Relaxed structures: Pnma YF3(010) on C2221 BaNb2O6(010)

3 cells of YF3(010) on 1 of BaNb2O6(010), with [101] along [100]; the film is strained by +1.1% and −4.9% in the plane and +1.7% along its normal. The learned potential PET-MAD placed the film on the substrate, for up to three pairs of terminations. DFT then relaxed up to 6 Å on each side of the interface, with the rest of the substrate held and the rest of the film rigid, and the same atoms of each slab alone.

The interface (12 Ba, 108 F, 24 Nb, 72 O and 36 Y atoms), relaxed in r2SCAN+rVV10:
252
Lattice="7.7481 0 0 0 10.291 0 0 0 53.76" pbc="T T F"
O 2.145 5.665 7.18
O 5.612 9.771 7.172
O 6.029 2.461 8.339
O 1.72 2.679 8.342
Ba 3.873 7.713 8.348
O 0.125 0.293 8.581
Nb 5.693 0.52 8.593
Nb 2.049 4.622 8.6
O 7.624 4.846 8.579
O 3.744 0.775 8.704
O 4.002 4.357 8.722
Ba 0.001 7.717 9.041
Nb 1.81 0.953 9.097
Nb 5.935 4.185 9.098
O 5.578 6.231 9.744
O 2.163 6.31 9.733
O 5.583 9.124 9.73
O 2.17 9.202 9.745
O 5.97 1.124 10.856
O 1.719 1.225 10.917
O 6.029 3.915 10.917
O 1.778 4.018 10.861
O 7.736 6.285 11.438
O 0.013 9.147 11.441
Nb 2.041 5.707 11.614
Nb 5.713 9.727 11.611
Nb 5.865 6.056 11.664
Nb 1.888 9.38 11.666
O 3.888 5.453 11.912
O 3.862 9.976 11.911
Ba 3.875 2.573 12.005
O 2.237 7.697 12.406
O 5.515 7.737 12.407
Ba 0.002 2.572 12.494
O 1.502 0 13.381
O 6.291 0 13.381
O 1.457 5.146 13.381
O 6.247 5.146 13.381
O 2.228 2.57 14.35
O 5.52 2.576 14.35
Ba 0 7.718 14.266
O 3.87 0.347 14.839
O 3.878 4.798 14.839
Ba 3.874 7.718 14.948
Nb 5.663 0.748 15.074
Nb 1.812 0.793 15.13
Nb 2.086 4.397 15.074
Nb 5.936 4.353 15.13
O 0.008 1.198 15.336
O 7.74 3.948 15.336
O 1.688 6.265 15.838
O 6.06 9.172 15.838
O 6.064 6.263 15.867
O 1.685 9.174 15.867
O 2.186 1.119 17.042
O 5.559 1.117 17.013
O 2.19 4.028 17.013
O 5.562 4.026 17.042
O 3.866 6.343 17.544
O 3.882 9.093 17.544
Nb 2.062 5.938 17.75
Nb 5.96 5.894 17.806
Nb 1.788 9.543 17.806
Nb 5.686 9.498 17.75
Ba 0 2.573 17.932
O 0.004 5.493 18.041
O 7.744 9.944 18.041
O 1.646 7.715 18.53
O 6.102 7.721 18.53
Ba 3.874 2.573 18.614
O 2.417 0 19.499
O 5.376 0 19.499
O 2.373 5.146 19.499
O 5.331 5.146 19.499
Ba 3.854 7.737 20.383
O 1.635 2.585 20.475
O 6.117 2.567 20.487
O 7.736 0.333 20.952
O 7.738 4.826 20.971
Ba 0.011 7.754 21.026
Nb 1.776 0.821 21.18
Nb 5.962 4.311 21.177
Nb 5.674 0.673 21.293
Nb 2.064 4.463 21.282
O 3.871 1.183 21.439
O 3.883 3.994 21.452
O 5.605 6.383 21.985
O 2.155 9.112 21.967
O 5.539 9.185 22.02
O 2.162 6.227 22.052
O 1.676 1.082 23.11
O 1.683 3.95 23.129
O 6.03 4.076 23.147
O 6.045 1.15 23.156
O 7.733 9.182 23.696
Nb 5.821 6.042 23.777
Nb 1.823 9.38 23.809
Ba 3.864 2.558 23.908
O 7.693 6.081 23.921
Nb 2.008 5.718 24.141
Nb 5.659 9.627 24.108
O 3.82 9.993 24.167
O 3.938 5.46 24.254
O 2.165 7.646 24.5
Ba 0.028 2.477 24.594
O 5.49 7.754 24.59
O 1.686 4.649 25.609
F 1.406 0.017 25.7
O 6.217 0.239 25.651
F 2.256 2.307 26.276
F 4.848 3.638 26.371
F 6.814 5.936 26.564
F 3.944 9.606 26.844
F 2.435 6.551 26.937
F 7.059 2.28 27.306
Y 2.835 4.116 27.497
Y 2.09 0.651 27.74
F 6.213 8.357 27.734
Y 5.819 0.374 27.767
F 1.83 8.781 27.831
F 4.041 1.632 27.878
Y 6.383 4.254 27.945
F 4.52 5.598 27.893
Y 0.438 7.106 27.914
Y 3.967 7.716 27.971
F 0.827 4.891 28.093
F 0.054 0.159 28.703
F 1.781 2.59 28.857
F 6.731 6.054 29.249
F 4.276 9.528 29.221
F 4.89 3.486 29.255
F 2.304 6.92 29.32
F 2.187 0.333 30.037
F 7.311 3.644 29.987
F 2.772 4.584 29.978
F 0.149 8.078 29.966
F 5.598 1.103 30.05
F 4.691 7.24 30.071
Y 1.456 3.34 31.248
F 0.065 1.623 31.322
F 3.479 2.212 31.306
Y 5.647 2.943 31.327
F 5.157 5.09 31.345
F 0.847 5.659 31.324
Y 0.517 9.806 31.321
Y 4.046 10.223 31.346
Y 3.047 6.353 31.351
Y 6.576 6.804 31.371
F 2.571 8.52 31.358
F 6.077 9.111 31.362
F 2.158 0.321 32.621
F 5.443 1.128 32.625
F 7.324 3.752 32.621
F 2.861 4.558 32.625
F 4.741 7.182 32.621
F 0.278 7.988 32.625
F 7.572 0 33.507
F 1.704 2.624 33.502
F 4.989 3.43 33.507
F 6.87 6.054 33.502
F 2.406 6.861 33.507
F 4.287 9.484 33.502
Y 5.707 0.409 34.801
Y 1.494 0.814 34.802
F 3.669 1.524 34.801
F 7.142 2.108 34.802
Y 3.124 3.839 34.801
Y 6.659 4.244 34.802
F 1.087 4.954 34.801
F 4.559 5.538 34.802
Y 0.542 7.269 34.801
Y 4.077 7.674 34.802
F 6.252 8.385 34.801
F 1.977 8.969 34.802
F 7.57 0.002 36.096
F 1.704 2.622 36.102
F 4.988 3.432 36.096
F 6.87 6.053 36.102
F 2.405 6.862 36.096
F 4.287 9.483 36.102
F 2.159 0.322 36.983
F 5.443 1.127 36.977
F 7.324 3.752 36.983
F 2.86 4.558 36.977
F 4.742 7.182 36.983
F 0.278 7.988 36.977
F 0.004 1.644 38.275
F 3.478 2.227 38.277
Y 5.653 2.937 38.276
Y 1.441 3.339 38.276
F 5.169 5.074 38.275
F 0.895 5.657 38.277
Y 3.07 6.367 38.276
Y 6.606 6.77 38.276
F 2.586 8.504 38.275
F 6.061 9.087 38.277
Y 0.487 9.798 38.276
Y 4.024 10.2 38.276
F 2.158 0.321 39.571
F 5.443 1.128 39.575
F 7.324 3.752 39.571
F 2.861 4.558 39.575
F 4.741 7.182 39.571
F 0.278 7.988 39.575
F 7.572 0 40.458
F 1.704 2.624 40.453
F 4.989 3.43 40.458
F 6.87 6.054 40.453
F 2.406 6.861 40.458
F 4.287 9.484 40.453
F 7.138 2.109 41.738
F 4.555 5.54 41.738
F 1.972 8.97 41.738
Y 5.705 0.403 41.763
Y 1.49 0.812 41.757
F 3.669 1.529 41.76
Y 3.123 3.833 41.763
Y 6.655 4.243 41.757
F 1.087 4.959 41.76
Y 0.54 7.263 41.763
Y 4.072 7.673 41.757
F 6.252 8.389 41.76
F 7.575 0.037 43.072
F 1.702 2.618 43.068
F 4.992 3.468 43.072
F 6.867 6.049 43.068
F 2.41 6.898 43.072
F 4.285 9.479 43.068
F 2.169 0.285 43.917
F 5.426 1.166 43.916
F 7.334 3.715 43.917
F 2.843 4.596 43.916
F 4.752 7.146 43.917
F 0.26 8.027 43.916
F 3.448 2.319 45.23
Y 1.409 3.412 45.24
F 0.866 5.749 45.23
Y 6.575 6.842 45.24
F 6.031 9.179 45.23
Y 3.992 10.273 45.24
Y 5.704 2.91 45.261
Y 3.121 6.341 45.261
Y 0.538 9.771 45.261
F 0.009 1.61 45.367
F 5.175 5.041 45.367
F 2.592 8.471 45.367
F 2.156 0.356 46.508
F 7.321 3.786 46.508
F 4.738 7.216 46.508
F 5.272 1.176 46.568
F 2.689 4.607 46.568
F 0.107 8.037 46.568

The strained slab of Pnma YF3(010) alone (108 F and 36 Y atoms), relaxed in r2SCAN+rVV10:
144
Lattice="7.7481 0 0 0 10.291 0 0 0 33.6" pbc="T T F"
F 1.869 2.562 6.797
F 7.033 5.993 6.798
F 4.452 9.422 6.798
F 4.989 3.391 6.857
F 2.407 6.819 6.858
F 7.575 10.247 6.859
F 7.134 2.133 7.993
F 4.552 5.564 7.997
F 1.971 8.994 7.996
Y 5.743 0.319 8.114
Y 1.442 0.833 8.095
F 3.704 1.423 8.122
Y 3.159 3.751 8.114
Y 6.606 4.263 8.095
F 1.12 4.853 8.122
Y 0.577 7.181 8.114
Y 4.023 7.694 8.095
F 6.286 8.284 8.125
F 7.564 0.034 9.437
F 1.723 2.577 9.433
F 4.98 3.462 9.436
F 6.889 6.007 9.434
F 2.397 6.893 9.437
F 4.306 9.438 9.434
F 2.158 0.275 10.271
F 5.446 1.127 10.275
F 7.323 3.704 10.27
F 2.863 4.557 10.275
F 4.74 7.136 10.271
F 0.28 7.988 10.275
F 0.017 1.631 11.606
F 3.48 2.216 11.582
Y 5.664 2.927 11.592
Y 1.439 3.346 11.584
F 5.182 5.061 11.606
F 0.897 5.647 11.582
Y 3.081 6.357 11.592
Y 6.604 6.777 11.585
F 2.599 8.492 11.605
F 6.063 9.077 11.583
Y 0.498 9.788 11.592
Y 4.022 10.207 11.584
F 2.162 0.312 12.881
F 5.447 1.118 12.885
F 7.327 3.742 12.881
F 2.864 4.548 12.885
F 4.744 7.172 12.881
F 0.281 7.979 12.885
F 1.708 2.614 13.763
F 4.992 3.42 13.768
F 6.873 6.044 13.763
F 2.41 6.851 13.768
F 4.29 9.475 13.763
F 7.575 10.281 13.768
Y 5.71 0.399 15.062
Y 1.497 0.804 15.062
F 3.673 1.514 15.061
F 7.146 2.098 15.063
Y 3.128 3.829 15.062
Y 6.663 4.234 15.062
F 1.09 4.944 15.061
F 4.563 5.528 15.063
Y 0.545 7.259 15.062
Y 4.08 7.664 15.062
F 6.255 8.375 15.061
F 1.98 8.959 15.063
F 1.708 2.613 16.362
F 4.991 3.422 16.357
F 6.873 6.043 16.362
F 2.408 6.853 16.357
F 4.291 9.473 16.362
F 7.574 10.283 16.357
F 2.162 0.312 17.244
F 5.446 1.118 17.238
F 7.328 3.742 17.244
F 2.864 4.548 17.238
F 4.745 7.173 17.244
F 0.281 7.978 17.238
F 0.007 1.634 18.536
F 3.482 2.217 18.538
Y 5.656 2.927 18.537
Y 1.444 3.329 18.537
F 5.173 5.064 18.536
F 0.899 5.647 18.538
Y 3.073 6.358 18.537
Y 6.61 6.76 18.537
F 2.59 8.495 18.536
F 6.064 9.078 18.538
Y 0.491 9.788 18.537
Y 4.027 10.19 18.537
F 2.162 0.312 19.832
F 5.447 1.118 19.835
F 7.327 3.742 19.832
F 2.864 4.548 19.835
F 4.744 7.172 19.832
F 0.281 7.979 19.835
F 1.708 2.614 20.713
F 4.992 3.42 20.718
F 6.873 6.044 20.713
F 2.41 6.851 20.718
F 4.29 9.475 20.713
F 7.575 10.281 20.718
Y 5.709 0.393 22.024
Y 1.493 0.803 22.017
F 3.673 1.519 22.021
F 7.141 2.1 21.999
Y 3.126 3.823 22.024
Y 6.658 4.233 22.017
F 1.09 4.949 22.021
F 4.558 5.53 21.999
Y 0.543 7.254 22.024
Y 4.076 7.663 22.017
F 6.255 8.38 22.021
F 1.976 8.96 21.999
F 7.579 0.028 23.333
F 1.705 2.608 23.329
F 4.996 3.458 23.333
F 6.871 6.039 23.329
F 2.413 6.888 23.333
F 4.288 9.469 23.329
F 2.172 0.275 24.178
F 5.429 1.156 24.177
F 7.338 3.706 24.178
F 2.846 4.586 24.177
F 4.755 7.136 24.178
F 0.264 8.017 24.177
F 3.452 2.309 25.491
Y 5.707 2.901 25.521
Y 1.413 3.402 25.501
F 0.869 5.739 25.491
Y 3.124 6.331 25.521
Y 6.578 6.833 25.501
F 6.034 9.169 25.491
Y 0.542 9.761 25.521
Y 3.995 10.263 25.501
F 0.013 1.601 25.628
F 5.178 5.031 25.628
F 2.595 8.461 25.628
F 2.159 0.346 26.769
F 5.276 1.166 26.828
F 7.324 3.776 26.769
F 2.693 4.597 26.828
F 4.742 7.206 26.769
F 0.11 8.027 26.828
